Relaxed structures: Ba2Mg4CoPt

The Co and Pt atoms of Ba2Mg4CoPt were arranged in different patterns on the sites that they share. All patterns used one cell of 24 atoms with 6 of these sites, and the atoms and the lattice relaxed.

Ba2Mg4CoPt (Amm2), Amm2 order with 67% unlike pairs, spin-polarized, relaxed in r2SCAN:
{"group": "Amm2", "cell": {"a": 8.388, "b": 4.4, "c": 11.839}, "sites": [["Ba", "2a", 0, 0, 0.0471], ["Ba", "2b", 0.5, 0, 0.9535], ["Co", "2b", 0.5, 0, 0.2306], ["Mg", "4c", 0.1828, 0, 0.3209], ["Mg", "4c", 0.31, 0, 0.6778], ["Pt", "2a", 0, 0, 0.7714]]}

Ba2Mg4CoPt (Amm2), Amm2 order with 67% unlike pairs, spin-polarized, relaxed in PBEsol:
{"group": "Amm2", "cell": {"a": 8.133, "b": 4.37, "c": 11.33}, "sites": [["Ba", "2a", 0, 0, 0.0505], ["Ba", "2b", 0.5, 0, 0.9538], ["Co", "2b", 0.5, 0, 0.2268], ["Mg", "4c", 0.1914, 0, 0.3253], ["Mg", "4c", 0.317, 0, 0.6736], ["Pt", "2a", 0, 0, 0.771]]}

Ba2Mg4CoPt (Amm2), Amm2 order with 44% unlike pairs, spin-polarized, relaxed in r2SCAN:
{"group": "Amm2", "cell": {"a": 8.38, "b": 13.236, "c": 11.838}, "sites": [["Ba", "2a", 0, 0, 0.7182], ["Ba", "2b", 0.5, 0, 0.6241], ["Ba", "4d", 0, 0.1697, 0.2149], ["Ba", "4e", 0.5, 0.164, 0.1208], ["Co", "2a", 0, 0, 0.4404], ["Co", "4e", 0.5, 0.1656, 0.3995], ["Mg", "4c", 0.1831, 0, 0.9892], ["Mg", "4c", 0.3128, 0, 0.347], ["Mg", "8f", 0.1847, 0.1681, 0.49], ["Mg", "8f", 0.3125, 0.1653, 0.8476], ["Pt", "2b", 0.5, 0, 0.9004], ["Pt", "4d", 0, 0.1659, 0.9376]]}

Ba2Mg4CoPt (Amm2), Amm2 order with 44% unlike pairs, spin-polarized, relaxed in PBEsol:
{"group": "Amm2", "cell": {"a": 8.122, "b": 13.123, "c": 11.32}, "sites": [["Ba", "2a", 0, 0, 0.7123], ["Ba", "2b", 0.5, 0, 0.6157], ["Ba", "4d", 0, 0.1648, 0.2207], ["Ba", "4e", 0.5, 0.1677, 0.1238], ["Co", "2a", 0, 0, 0.4452], ["Co", "4e", 0.5, 0.166, 0.3942], ["Mg", "4c", 0.1876, 0, 0.994], ["Mg", "4c", 0.3133, 0, 0.3423], ["Mg", "8f", 0.1888, 0.1645, 0.495], ["Mg", "8f", 0.3149, 0.1692, 0.8428], ["Pt", "2b", 0.5, 0, 0.8989], ["Pt", "4d", 0, 0.1668, 0.939]]}
